Relaxed point defects in Hf4C2N (C2/m)

Each is one defect in a periodic cell, named by the atoms that it adds and removes. Nearby atoms may have rearranged, and its site needn't be the most stable one. Unless it was free, the lattice is the bulk crystal's, which may come from another functional.

One N vacancy (C18Hf36N8), relaxed in r2SCAN:
62
Lattice="0 -9.7472 0 -8.5796 14.6208 4.9556 -26.6482 29.2416 4.9381" pbc="T T T"
N 0 -6.492 0
N 0 -3.256 0
Hf -2.051 -6.508 0.957
Hf -2.051 -3.239 0.957
Hf -2.095 0 0.994
C -3.542 -4.874 1.285
C -3.554 -1.616 1.283
C -3.554 1.616 1.283
Hf -5.202 -3.251 1.417
Hf -5.233 0 1.42
Hf -5.202 3.251 1.417
Hf -9.405 6.543 3.494
Hf -9.391 9.747 3.518
Hf -15.402 11.367 3.522
Hf -9.405 12.951 3.494
Hf -15.416 14.621 3.503
Hf -15.402 17.875 3.522
C -11.043 8.119 3.668
C -11.043 11.376 3.668
C -17.064 12.994 3.668
C -10.957 14.621 3.714
C -17.064 16.248 3.668
C -17.059 19.494 3.675
Hf -12.532 9.747 3.995
Hf -12.542 13.004 3.994
Hf -18.571 14.621 3.969
Hf -12.542 16.238 3.994
Hf -18.559 17.876 3.993
Hf -18.559 21.113 3.993
N -14.599 12.995 4.948
N -14.599 16.246 4.948
N -20.629 17.869 4.945
N -20.629 21.12 4.945
N -20.632 24.368 4.941
N -14.596 19.494 4.953
Hf -16.669 13.002 5.901
Hf -16.669 16.24 5.901
Hf -22.686 17.877 5.899
Hf -16.657 19.494 5.924
Hf -22.686 21.111 5.899
Hf -22.696 24.368 5.899
C -18.169 14.621 6.218
C -18.164 17.867 6.226
C -24.271 19.494 6.179
C -18.164 21.121 6.226
C -24.185 22.739 6.226
C -24.185 25.997 6.226
Hf -19.826 16.241 6.371
Hf -19.812 19.494 6.39
Hf -25.822 21.164 6.4
Hf -19.826 22.748 6.371
Hf -25.837 24.368 6.375
Hf -25.822 27.572 6.4
Hf -30.026 30.864 8.477
Hf -29.995 34.115 8.473
Hf -30.026 37.366 8.477
C -31.674 32.5 8.61
C -31.674 35.731 8.61
C -31.685 38.989 8.608
Hf -33.133 34.115 8.9
Hf -33.177 37.354 8.937
Hf -33.177 40.624 8.937
